Relaxed structures from a DFT study of As on S's site in free-standing monolayer 1T-SnS2

They can include metastable forms and reference structures, such as a clean host or a free molecule. Learned potentials proposed many of the starting structures, and made any amorphous part.

A slab (AsS71Sn36, net moment 1 μB), relaxed in HSE06:
108
Lattice="21.9573 0 0 -10.9787 19.0156 0 0 0 19" pbc="T T F"
S -0.002 4.266 7.841
S 3.663 4.22 7.935
S 18.296 4.219 7.94
S -1.842 7.414 7.902
S 1.842 7.414 7.902
S 5.496 7.394 7.941
S 16.461 7.394 7.941
S -3.668 10.577 7.932
S 0 10.584 7.918
S 3.668 10.577 7.933
S -1.834 13.749 7.947
S 1.834 13.749 7.948
S 1.819 1.019 7.983
S 20.14 1.021 7.99
S 5.474 1.053 7.996
S 9.143 1.058 7.984
S 12.815 1.059 7.985
S 16.484 1.053 7.999
S 7.311 4.217 7.972
S 10.979 4.22 7.976
S 14.647 4.217 7.974
S 9.15 7.39 7.963
S 12.807 7.39 7.964
S 7.325 10.566 7.959
S 10.978 10.566 7.974
S 14.632 10.566 7.958
S -5.496 13.741 7.964
S 5.496 13.742 7.966
S 9.157 13.742 7.996
S 12.8 13.741 7.994
S -7.329 16.899 7.999
S -3.666 16.91 7.976
S 0.001 16.914 7.968
S 3.667 16.911 7.978
S 7.329 16.9 8.002
S 10.979 16.94 8.073
Sn -1.803 3.191 9.321
Sn 1.802 3.189 9.31
Sn 0 6.36 9.33
Sn 7.313 -0.001 9.437
Sn 10.979 0.002 9.43
Sn 14.645 0 9.439
Sn 5.477 3.165 9.427
Sn 9.145 3.169 9.428
Sn 12.812 3.169 9.429
Sn 16.479 3.166 9.43
Sn 7.315 6.336 9.408
Sn 10.978 6.336 9.417
Sn 14.641 6.336 9.409
Sn -3.655 6.352 9.375
Sn 3.654 6.351 9.374
Sn -5.487 9.511 9.392
Sn -1.829 9.522 9.364
Sn 1.829 9.522 9.364
Sn 5.487 9.51 9.393
Sn 9.148 9.503 9.415
Sn 12.809 9.503 9.415
Sn -7.315 12.672 9.42
Sn -3.66 12.683 9.396
Sn 0 12.687 9.385
Sn 3.66 12.683 9.397
Sn 7.315 12.672 9.421
Sn 10.979 12.671 9.443
Sn -5.492 15.848 9.431
Sn 5.493 15.848 9.433
Sn -1.831 15.852 9.413
Sn 1.832 15.852 9.414
Sn -9.142 15.833 9.475
Sn 9.142 15.834 9.477
Sn -7.337 19.01 9.456
Sn 7.338 19.011 9.462
Sn -10.976 19.012 9.576
S -1.812 5.309 10.8
S 1.81 5.302 10.797
S 5.466 5.289 10.849
S -3.648 8.457 10.827
S 0 8.458 10.802
S 3.647 8.455 10.827
S -1.826 11.62 10.831
S 1.825 11.62 10.832
S 3.608 2.127 10.873
S 7.307 2.119 10.884
S 10.978 2.116 10.88
S 14.649 2.12 10.886
S 18.345 2.128 10.879
S 9.142 5.284 10.868
S 12.814 5.285 10.868
S 16.49 5.29 10.85
S 7.307 8.446 10.854
S 10.978 8.444 10.866
S 14.649 8.447 10.854
S -5.477 11.609 10.853
S 5.477 11.608 10.854
S 9.141 11.604 10.875
S 12.817 11.604 10.875
S -7.296 14.757 10.891
S -3.653 14.785 10.863
S 0 14.787 10.854
S 3.653 14.785 10.864
S 7.297 14.757 10.893
S 10.979 14.762 10.914
S -5.482 17.959 10.889
S -1.827 17.958 10.876
S 1.827 17.958 10.877
S 5.482 17.959 10.892
S -9.083 17.894 10.951
S 9.087 17.895 10.954
As -0.002 2.114 11.159

A slab (AsS71Sn36, net moment 1 μB), relaxed in HSE06:
108
Lattice="21.9573 0 0 -10.9787 19.0156 0 0 0 19" pbc="T T F"
S 0.116 4.301 7.708
S 3.854 4.306 7.787
S 20.037 0.89 7.949
S 1.851 7.422 7.904
S -1.861 7.458 7.896
S -0.009 10.609 7.947
S 7.381 4.217 8.022
S 18.319 4.219 7.992
S 5.539 7.417 7.954
S 9.19 7.378 8.032
S 16.458 7.385 8.027
S 7.334 10.55 8.001
S 10.994 10.546 8.028
S -3.692 10.614 7.969
S 3.664 10.572 7.972
S 14.631 10.575 8.017
S 5.469 13.72 8.024
S 9.153 13.695 8.023
S -5.524 13.782 8.03
S -1.856 13.776 8.01
S 1.814 13.757 8.016
S 1.668 1.07 8.139
S 5.449 1.053 8.052
S 9.144 1.056 8.087
S 12.815 1.055 8.146
S 11.026 4.204 8.111
S 12.836 7.363 8.074
S 12.793 13.761 8.053
S 7.285 16.841 8.07
S -7.38 16.947 8.093
S -3.696 16.928 8.06
S -0.022 16.926 8.071
S 3.639 16.911 8.104
S 16.473 0.98 8.182
S 14.663 4.193 8.167
S 10.962 16.957 8.154
Sn -1.681 3.196 9.003
Sn 2.044 3.311 9.049
Sn -0.027 6.418 9.312
Sn 3.691 6.391 9.35
Sn 5.553 3.17 9.443
Sn -5.488 9.524 9.448
Sn -1.842 9.548 9.383
Sn 1.822 9.543 9.389
Sn 5.493 9.508 9.434
Sn -3.68 12.704 9.45
Sn -0.017 12.699 9.438
Sn 3.598 0.021 9.549
Sn 7.302 0.004 9.517
Sn 9.177 3.167 9.532
Sn 7.349 6.343 9.454
Sn 11.008 6.327 9.532
Sn -3.639 6.371 9.452
Sn 9.163 9.493 9.474
Sn 12.823 9.497 9.487
Sn 7.297 12.637 9.466
Sn 10.985 12.648 9.488
Sn 3.643 12.675 9.455
Sn 14.625 12.688 9.477
Sn 9.114 15.748 9.501
Sn 1.813 15.845 9.514
Sn 5.464 15.81 9.528
Sn -5.523 15.872 9.512
Sn -1.85 15.86 9.498
Sn 12.828 3.15 9.617
Sn 14.669 6.334 9.556
Sn 12.767 15.854 9.56
Sn 7.315 18.916 9.558
Sn -0.004 19.013 9.555
Sn 3.657 18.997 9.623
Sn 16.471 3.161 9.668
Sn 10.783 18.975 9.732
S 1.792 5.186 10.689
S 3.575 2.231 10.82
S 5.452 5.295 10.845
S -1.763 5.379 10.76
S 3.633 8.421 10.849
S 0.026 8.47 10.815
S 7.305 8.438 10.902
S -3.632 8.511 10.869
S 10.979 8.452 10.947
S 14.658 8.482 10.942
S -5.491 11.64 10.907
S -1.833 11.63 10.873
S 1.815 11.61 10.881
S 5.459 11.568 10.905
S 9.139 11.586 10.921
S 12.815 11.607 10.934
S 7.275 14.672 10.95
S -3.681 14.798 10.935
S -0.026 14.772 10.935
S 7.29 2.13 10.959
S 10.945 2.107 11.022
S 9.132 5.294 10.958
S 12.819 5.297 11.019
S 16.538 5.426 11.019
S 3.634 14.74 10.954
S 10.964 14.716 10.968
S -7.335 14.795 10.961
S 1.792 17.92 11.014
S 5.475 17.88 11.033
S -9.171 17.98 11.037
S -5.523 17.995 10.971
S -1.863 17.957 10.975
S 14.554 2.051 11.121
S 9.024 17.673 11.057
S 18.708 1.744 11.292
As -1.013 2.09 11.261

A slab (AsS71Sn36, charge -1), relaxed in HSE06:
108
Lattice="21.9573 0 0 -10.9787 19.0156 0 0 0 19" pbc="T T F"
S 5.49 1.056 7.927
S 9.147 1.055 7.879
S 12.812 1.055 7.882
S 16.468 1.056 7.933
S 7.298 4.221 7.912
S 10.979 4.225 7.881
S 14.66 4.22 7.913
S -1.831 7.397 7.925
S 1.831 7.397 7.925
S 5.475 7.38 7.912
S 9.142 7.392 7.887
S 12.815 7.391 7.886
S 16.483 7.379 7.911
S -3.658 10.563 7.877
S 0.001 10.563 7.879
S 3.659 10.564 7.881
S 7.319 10.566 7.885
S 10.978 10.573 7.89
S 14.638 10.566 7.881
S -5.49 13.736 7.88
S -1.83 13.734 7.861
S 1.832 13.734 7.865
S 5.491 13.737 7.886
S 9.155 13.755 7.92
S 12.801 13.755 7.917
S -7.319 16.9 7.93
S -3.661 16.904 7.88
S 0.001 16.904 7.864
S 3.663 16.904 7.886
S 7.319 16.901 7.936
S 1.859 1.038 7.962
S 20.098 1.038 7.965
S 3.61 4.197 8.005
S 18.348 4.196 8.007
S -0.001 4.259 7.96
S 10.978 16.959 8.013
Sn 7.315 0.001 9.343
Sn 10.979 0.002 9.32
Sn 14.642 0.001 9.349
Sn 9.147 3.166 9.333
Sn 12.811 3.166 9.335
Sn 10.979 6.338 9.329
Sn -5.485 9.508 9.332
Sn -1.828 9.505 9.341
Sn 1.829 9.505 9.342
Sn 5.486 9.508 9.335
Sn 9.148 9.508 9.332
Sn 12.809 9.508 9.33
Sn -7.317 12.681 9.336
Sn -3.661 12.677 9.317
Sn 0 12.676 9.309
Sn 3.661 12.677 9.322
Sn 7.318 12.681 9.341
Sn -5.492 15.849 9.345
Sn -1.831 15.848 9.31
Sn 1.831 15.847 9.314
Sn 3.647 0.007 9.404
Sn 18.311 0.007 9.41
Sn 5.481 3.156 9.401
Sn 16.476 3.156 9.404
Sn -3.643 6.339 9.4
Sn 0 6.324 9.4
Sn 3.644 6.339 9.4
Sn 7.311 6.334 9.353
Sn 14.646 6.334 9.353
Sn 10.979 12.686 9.359
Sn 5.492 15.849 9.353
Sn -9.141 15.86 9.408
Sn 9.142 15.86 9.411
Sn 0 0.05 9.5
Sn -1.789 3.146 9.5
Sn 1.789 3.146 9.498
S 7.359 2.11 10.807
S 10.978 2.111 10.777
S 14.598 2.111 10.811
S 5.508 5.293 10.83
S 9.159 5.283 10.785
S 12.799 5.284 10.786
S 16.449 5.295 10.831
S -3.676 8.489 10.805
S 0 8.485 10.805
S 3.676 8.488 10.807
S 7.325 8.458 10.787
S 10.979 8.451 10.78
S 14.633 8.459 10.785
S -5.486 11.621 10.776
S -1.83 11.634 10.77
S 1.828 11.633 10.772
S 5.487 11.621 10.781
S 9.145 11.61 10.791
S 12.814 11.61 10.788
S -7.294 14.756 10.81
S -3.647 14.783 10.771
S -0.001 14.79 10.759
S 3.647 14.783 10.777
S 7.296 14.756 10.816
S 10.98 14.766 10.838
S -5.459 17.943 10.808
S 5.459 17.943 10.815
S -1.819 17.953 10.772
S 1.817 17.953 10.775
S 3.75 2.085 10.889
S 18.208 2.087 10.893
S -1.85 5.376 10.888
S 1.85 5.375 10.888
S -9.078 17.896 10.893
S 9.081 17.897 10.897
As 0.002 2.114 11.139

A slab (AsS71Sn36, charge +2, net moment 1 μB), relaxed in rev-vdW-DF2:
108
Lattice="22.0974 0 0 -11.0487 19.1369 0 0 0 19" pbc="T T F"
S 18.292 4.273 7.504
S 0.05 4.191 7.573
S 3.82 4.291 7.615
S 14.569 4.309 7.599
S -1.847 7.466 7.618
S 1.875 7.445 7.666
S 5.557 7.462 7.734
S 12.851 7.476 7.741
S 16.529 7.471 7.677
S 0.008 10.654 7.738
S 20.274 0.967 7.783
S 12.916 1.051 7.836
S 7.389 4.241 7.789
S 11.014 4.247 7.786
S 9.206 7.452 7.772
S 3.693 10.643 7.765
S 7.373 10.642 7.787
S 11.045 10.649 7.8
S -3.694 10.657 7.75
S 14.715 10.661 7.786
S -5.535 13.848 7.84
S -1.843 13.842 7.817
S 1.853 13.845 7.818
S 5.527 13.832 7.828
S 9.22 13.819 7.835
S 1.763 1.028 7.901
S 5.503 1.044 7.861
S 9.208 1.056 7.852
S 16.705 1.058 7.894
S 12.881 13.858 7.864
S -7.391 17.028 7.908
S -3.693 17.015 7.866
S 0.011 17.017 7.852
S 3.716 17.032 7.869
S 7.378 16.994 7.873
S 11.047 17.087 7.966
Sn 20.147 3.261 8.787
Sn 16.349 3.297 8.945
Sn 2.042 3.266 8.966
Sn -3.697 6.437 9.081
Sn 0.007 6.406 9.072
Sn 3.718 6.412 9.17
Sn 14.688 6.428 9.173
Sn -5.531 9.597 9.227
Sn -1.839 9.59 9.19
Sn 1.842 9.582 9.211
Sn 5.583 3.184 9.276
Sn 9.204 3.19 9.312
Sn 12.824 3.189 9.263
Sn 7.378 6.388 9.255
Sn 11.032 6.392 9.257
Sn 5.527 9.573 9.253
Sn 9.206 9.57 9.279
Sn 12.882 9.581 9.269
Sn 7.356 12.732 9.305
Sn 11.059 12.738 9.327
Sn -7.365 12.767 9.317
Sn -3.681 12.769 9.292
Sn 0.002 12.767 9.28
Sn 3.681 12.754 9.292
Sn -1.839 15.946 9.338
Sn 1.843 15.947 9.337
Sn -3.675 19.126 9.35
Sn -0.001 19.127 9.337
Sn -5.521 15.948 9.365
Sn 5.525 15.921 9.356
Sn 9.217 15.863 9.362
Sn 12.89 15.941 9.409
Sn 7.448 19.024 9.399
Sn -7.362 19.124 9.401
Sn 3.686 19.129 9.363
Sn 22.061 -0.001 9.529
S -1.823 5.208 10.454
S 1.775 5.215 10.564
S 16.642 5.221 10.558
S -0.013 8.443 10.642
S 3.602 2.212 10.729
S 14.809 2.215 10.697
S 5.487 5.323 10.708
S 12.927 5.325 10.705
S -3.667 8.451 10.657
S 3.645 8.462 10.703
S 7.35 8.493 10.748
S 14.765 8.468 10.717
S -1.836 11.655 10.74
S 1.831 11.662 10.749
S 7.359 2.142 10.813
S 11.061 2.14 10.804
S 9.207 5.329 10.765
S 11.057 8.494 10.755
S -5.509 11.665 10.768
S 5.502 11.656 10.774
S 9.201 11.67 10.789
S 12.908 11.661 10.796
S 7.344 14.821 10.827
S -3.672 14.867 10.82
S 0.005 14.869 10.806
S 3.678 14.874 10.817
S -1.831 18.074 10.832
S 1.85 18.088 10.834
S 19.109 2.057 10.908
S 11.055 14.83 10.857
S -7.351 14.866 10.851
S 9.146 17.878 10.942
S -9.177 18.079 10.93
S -5.51 18.087 10.861
S 5.544 18.111 10.851
As -0.804 1.804 11.496

A slab (AsS71Sn36, charge +1), relaxed in rev-vdW-DF2:
108
Lattice="22.0974 0 0 -11.0487 19.1369 0 0 0 19" pbc="T T F"
S 0.111 4.329 7.713
S 20.055 0.781 7.826
S 3.909 4.354 7.843
S 1.91 1.033 8.001
S 18.274 4.306 7.97
S 1.862 7.438 8.035
S 5.573 1.03 8.094
S 14.717 4.235 8.135
S 7.45 4.252 8.091
S -1.86 7.414 8.089
S 5.591 7.487 8.069
S 9.24 7.458 8.136
S 12.884 7.455 8.137
S 16.551 7.452 8.102
S -3.678 10.62 8.138
S -0.002 10.606 8.136
S 3.694 10.619 8.146
S 9.245 1.047 8.154
S 12.901 1.04 8.192
S 16.557 1.036 8.213
S 11.078 4.244 8.153
S 7.389 10.652 8.171
S 11.055 10.66 8.188
S 14.721 10.65 8.157
S -5.523 13.813 8.169
S -1.833 13.796 8.166
S 1.848 13.795 8.183
S 5.518 13.798 8.204
S 9.227 13.851 8.245
S 12.868 13.864 8.235
S 7.346 16.924 8.207
S -7.379 16.977 8.174
S -3.668 16.975 8.151
S 0.014 16.986 8.18
S 3.685 16.979 8.211
S 11.043 17.15 8.407
Sn 20.3 3.039 8.567
Sn 2.12 3.215 9.07
Sn 5.627 3.161 9.528
Sn 0.02 6.377 9.469
Sn 3.749 6.396 9.464
Sn 9.246 3.177 9.632
Sn 16.517 3.176 9.62
Sn 7.404 6.381 9.585
Sn 11.057 6.379 9.634
Sn 14.704 6.386 9.6
Sn 18.367 6.399 9.563
Sn -5.534 9.584 9.616
Sn -1.841 9.57 9.617
Sn 1.853 9.558 9.599
Sn 5.547 9.566 9.623
Sn 12.889 9.58 9.649
Sn -3.683 12.753 9.645
Sn 7.353 19.034 9.636
Sn -7.352 19.118 9.592
Sn -3.655 19.111 9.616
Sn 12.885 3.174 9.659
Sn 9.224 9.574 9.654
Sn 0.003 12.74 9.651
Sn 3.685 12.733 9.671
Sn 7.37 12.747 9.693
Sn -7.367 12.771 9.667
Sn 11.056 12.77 9.721
Sn -5.519 15.944 9.653
Sn -1.836 15.927 9.652
Sn 1.838 15.92 9.679
Sn 5.512 15.905 9.713
Sn 0.005 19.111 9.665
Sn 3.658 19.102 9.703
Sn 9.208 15.94 9.772
Sn -9.207 15.976 9.761
Sn -0.008 0.105 10.013
S 1.75 5.05 10.8
S 3.64 2.215 10.916
S 5.495 5.29 10.996
S 0.016 8.407 11.047
S 7.374 2.134 11.093
S 11.055 2.118 11.146
S 9.204 5.311 11.105
S 12.904 5.317 11.117
S 16.587 5.307 11.057
S 3.66 8.403 11.054
S -3.671 8.472 11.082
S 7.363 8.471 11.105
S 11.06 8.49 11.131
S 14.751 8.486 11.105
S 1.835 11.635 11.129
S -5.506 11.67 11.129
S -1.834 11.655 11.125
S -3.674 14.871 11.137
S -0.006 14.853 11.15
S -5.497 18.103 11.101
S -1.838 18.061 11.135
S 14.74 2.138 11.16
As -1.662 3.095 11.202
S -1.878 5.421 11.171
S 5.505 11.632 11.153
S 9.208 11.665 11.176
S 12.912 11.676 11.165
S 3.664 14.848 11.179
S 7.335 14.824 11.206
S -7.327 14.866 11.17
S 11.056 14.874 11.245
S 1.82 18.051 11.175
S 5.504 18.081 11.174
S 18.338 2.143 11.272
S 8.987 17.989 11.287
S -9.015 18.058 11.254

A slab (AsS71Sn36, net moment 1 μB), relaxed in rev-vdW-DF2:
108
Lattice="22.0974 0 0 -11.0487 19.1369 0 0 0 19" pbc="T T F"
S -0.026 4.288 7.845
S 1.855 1.022 7.855
S 5.529 1.061 7.907
S 9.213 1.065 7.925
S 12.899 1.063 7.946
S 11.051 4.25 7.933
S 3.696 4.26 7.872
S 7.364 4.251 7.916
S 1.844 7.45 7.9
S 5.523 7.442 7.914
S 9.204 7.439 7.925
S 12.887 7.435 7.928
S 16.567 7.432 7.92
S -1.856 7.452 7.895
S -3.686 10.635 7.895
S 0.003 10.64 7.9
S 3.688 10.637 7.921
S 7.365 10.635 7.93
S 11.042 10.632 7.928
S 14.724 10.627 7.908
S -5.524 13.818 7.897
S -1.835 13.826 7.903
S 1.851 13.829 7.922
S 5.529 13.829 7.944
S 12.879 13.822 7.923
S -7.366 16.994 7.901
S -3.676 17.01 7.904
S 0.01 17.016 7.924
S 3.693 17.017 7.95
S 16.581 1.065 7.975
S 20.239 1.05 7.956
S 14.744 4.245 7.95
S 18.438 4.232 7.975
S 9.208 13.834 7.951
S 7.371 17.016 7.974
S 11.043 17.042 7.983
Sn 1.835 3.188 9.251
Sn 11.052 -0.001 9.417
Sn 14.738 0.001 9.445
Sn 5.523 3.18 9.388
Sn 9.205 3.187 9.41
Sn 12.891 3.188 9.427
Sn -3.684 6.393 9.413
Sn -0.014 6.384 9.371
Sn 3.674 6.384 9.384
Sn 7.361 6.376 9.404
Sn 11.046 6.378 9.413
Sn 14.731 6.378 9.42
Sn -5.525 9.573 9.389
Sn -1.844 9.574 9.379
Sn 1.836 9.574 9.391
Sn 5.521 9.569 9.407
Sn 9.205 9.566 9.413
Sn 12.888 9.567 9.405
Sn -7.362 12.755 9.39
Sn -3.682 12.759 9.381
Sn 0.001 12.762 9.391
Sn 3.683 12.762 9.414
Sn 7.365 12.758 9.425
Sn 11.048 12.757 9.421
Sn -9.197 15.938 9.419
Sn -5.522 15.943 9.384
Sn -1.839 15.947 9.394
Sn 1.845 15.95 9.417
Sn 5.529 15.952 9.444
Sn -7.371 19.123 9.38
Sn -3.682 19.13 9.396
Sn 0.021 0.018 9.471
Sn 18.431 0.008 9.471
Sn -1.811 3.2 9.455
Sn 16.577 3.188 9.458
Sn 9.207 15.95 9.459
S 3.64 2.125 10.848
S 1.819 5.285 10.843
S 7.35 2.123 10.887
S 11.037 2.126 10.904
S 14.715 2.132 10.93
S 5.501 5.304 10.871
S 9.195 5.312 10.893
S 12.882 5.319 10.904
S 16.573 5.332 10.912
S -1.848 5.394 10.898
S -3.689 8.532 10.876
S 0.001 8.51 10.862
S 3.672 8.495 10.883
S 7.356 8.497 10.891
S 11.045 8.503 10.895
S 14.733 8.513 10.887
S -5.521 11.696 10.87
S -1.843 11.697 10.868
S 1.837 11.694 10.883
S 5.517 11.684 10.901
S 9.205 11.685 10.903
S 12.897 11.69 10.888
S -7.346 14.863 10.88
S -3.682 14.882 10.87
S -0.004 14.882 10.885
S 3.677 14.879 10.909
S 7.36 14.864 10.929
S 11.061 14.873 10.915
S -9.142 18.024 10.907
S -5.52 18.073 10.869
S -1.845 18.07 10.887
S 1.834 18.071 10.911
S 5.518 18.07 10.935
S 18.389 2.122 10.962
S 9.185 18.046 10.966
As -0.002 2.127 11.155

A slab (AsS71Sn36, charge -1), relaxed in rev-vdW-DF2:
108
Lattice="22.0974 0 0 -11.0487 19.1369 0 0 0 19" pbc="T T F"
S -1.842 13.821 7.848
S 1.842 13.821 7.848
S 0 17.011 7.849
S 1.873 1.045 7.908
S 20.225 1.046 7.91
S 5.53 1.064 7.893
S 9.208 1.063 7.86
S 12.89 1.063 7.86
S 16.568 1.064 7.894
S -0.001 4.289 7.911
S 7.35 4.251 7.888
S 11.049 4.253 7.866
S 14.747 4.251 7.888
S -1.845 7.446 7.894
S 1.845 7.445 7.894
S 5.515 7.43 7.888
S 9.202 7.44 7.872
S 12.895 7.439 7.872
S 16.583 7.43 7.888
S -3.682 10.632 7.86
S 0 10.633 7.859
S 3.683 10.632 7.86
S 7.366 10.632 7.865
S 11.049 10.637 7.872
S 14.731 10.631 7.865
S -5.524 13.821 7.86
S 5.524 13.821 7.86
S 9.213 13.836 7.888
S 12.884 13.836 7.888
S -7.364 17.006 7.893
S -3.682 17.01 7.859
S 3.682 17.01 7.859
S 7.364 17.006 7.893
S 3.641 4.229 7.965
S 18.456 4.228 7.966
S 11.049 17.059 7.964
Sn 11.049 0.001 9.337
Sn -7.364 12.761 9.35
Sn -3.683 12.758 9.337
Sn 0 12.757 9.331
Sn 3.683 12.758 9.337
Sn -1.843 15.948 9.332
Sn 1.842 15.948 9.331
Sn 3.671 0.007 9.392
Sn 7.363 0.001 9.353
Sn 14.735 0.001 9.353
Sn 18.427 0.007 9.393
Sn 5.517 3.178 9.402
Sn 9.205 3.186 9.351
Sn 12.891 3.186 9.351
Sn 16.579 3.178 9.402
Sn -3.67 6.379 9.402
Sn 0 6.365 9.394
Sn 3.67 6.379 9.402
Sn 7.359 6.375 9.368
Sn 11.049 6.379 9.351
Sn 14.738 6.375 9.368
Sn -5.521 9.569 9.35
Sn -1.84 9.565 9.353
Sn 1.84 9.566 9.353
Sn 5.521 9.569 9.351
Sn 9.207 9.569 9.351
Sn 12.89 9.569 9.351
Sn 7.364 12.761 9.35
Sn 11.049 12.767 9.368
Sn 5.526 15.95 9.353
Sn -9.201 15.96 9.401
Sn -5.526 15.95 9.353
Sn 9.2 15.96 9.401
Sn 0.001 0.047 9.474
Sn -1.801 3.166 9.479
Sn 1.8 3.167 9.476
S 7.402 2.124 10.85
S 11.049 2.124 10.828
S 14.694 2.124 10.85
S 9.216 5.317 10.838
S 12.882 5.317 10.838
S -3.699 8.539 10.85
S 0 8.535 10.845
S 3.699 8.539 10.85
S 7.371 8.512 10.838
S 11.049 8.505 10.834
S 14.726 8.513 10.837
S -5.523 11.696 10.828
S -1.841 11.706 10.822
S 1.841 11.706 10.822
S 5.523 11.696 10.828
S 9.204 11.687 10.837
S 12.894 11.687 10.837
S -7.345 14.854 10.849
S -3.674 14.879 10.822
S 0 14.884 10.814
S 3.674 14.879 10.822
S 7.345 14.854 10.849
S -5.499 18.06 10.844
S -1.832 18.068 10.823
S 1.832 18.068 10.823
S 5.5 18.059 10.844
S 3.768 2.099 10.912
S 18.327 2.099 10.914
S 5.541 5.325 10.872
S 16.556 5.326 10.872
S -1.861 5.405 10.914
S 1.861 5.404 10.914
S 11.049 14.865 10.871
S -9.14 18.013 10.912
S 9.142 18.014 10.912
As 0 2.127 11.152
